Relaxed point defects in Bi2S3 (Pnma)

Each is one defect in a periodic cell, named by the atoms that it adds and removes. Nearby atoms may have rearranged, and its site needn't be the most stable one. Unless it was free, the lattice is the bulk crystal's, which may come from another functional.

One S vacancy (Bi24S35), relaxed in r2SCAN:
59
Lattice="0 0 11.1787 11.6549 0 0 11.6549 12.0028 11.1787" pbc="T T T"
Bi 11.98 1 1.955
S 8.301 1 2.081
Bi 6.126 1 3.469
S 2.549 1 3.551
S 11.103 3.002 4.158
S 7.192 2.957 4.957
Bi 13.451 3.059 5.239
Bi 9.845 1 5.974
Bi 9.828 5.001 5.965
S 16.059 4.969 6.195
S 12.223 1 7.047
S 12.199 5.014 7.034
Bi 5.55 2.734 7.493
Bi 17.229 7.002 7.452
S 9.206 2.988 7.734
S 9.185 7.002 7.723
S 3.34 2.966 8.988
S 15.012 7.002 9.014
Bi 11.44 2.99 9.24
Bi 11.413 7.002 9.25
S 6.37 1 9.676
S 6.406 5.022 9.741
S 18.061 8.981 9.741
S 10.279 1 10.591
S 10.232 4.991 10.55
S 10.232 9.012 10.55
Bi 3.98 1 10.772
Bi 15.686 5.009 10.762
Bi 15.686 8.994 10.762
Bi 7.652 3.087 11.517
Bi 7.583 7.002 11.515
Bi 19.307 10.916 11.517
S 13.108 3.011 11.821
S 13.055 7.002 11.809
S 13.108 10.992 11.821
S 5.272 2.984 12.571
S 16.869 7.002 12.61
S 16.927 11.019 12.571
Bi 11.863 5.007 13.121
Bi 11.863 8.996 13.121
S 8.247 4.989 13.316
S 19.902 9.015 13.316
S 14.093 5.009 14.629
S 14.093 8.995 14.629
Bi 5.995 4.981 14.869
Bi 17.65 9.023 14.869
S 11.097 7.002 15.334
S 11.103 11.001 15.337
S 7.22 7.002 16.111
S 18.847 11.046 16.136
Bi 13.495 7.002 16.409
Bi 13.451 10.944 16.418
Bi 9.828 9.002 17.143
S 16.059 9.035 17.374
S 12.199 8.989 18.213
Bi 17.205 11.269 18.672
S 20.86 11.016 18.913
S 14.995 11.037 20.166
Bi 11.44 11.014 20.418
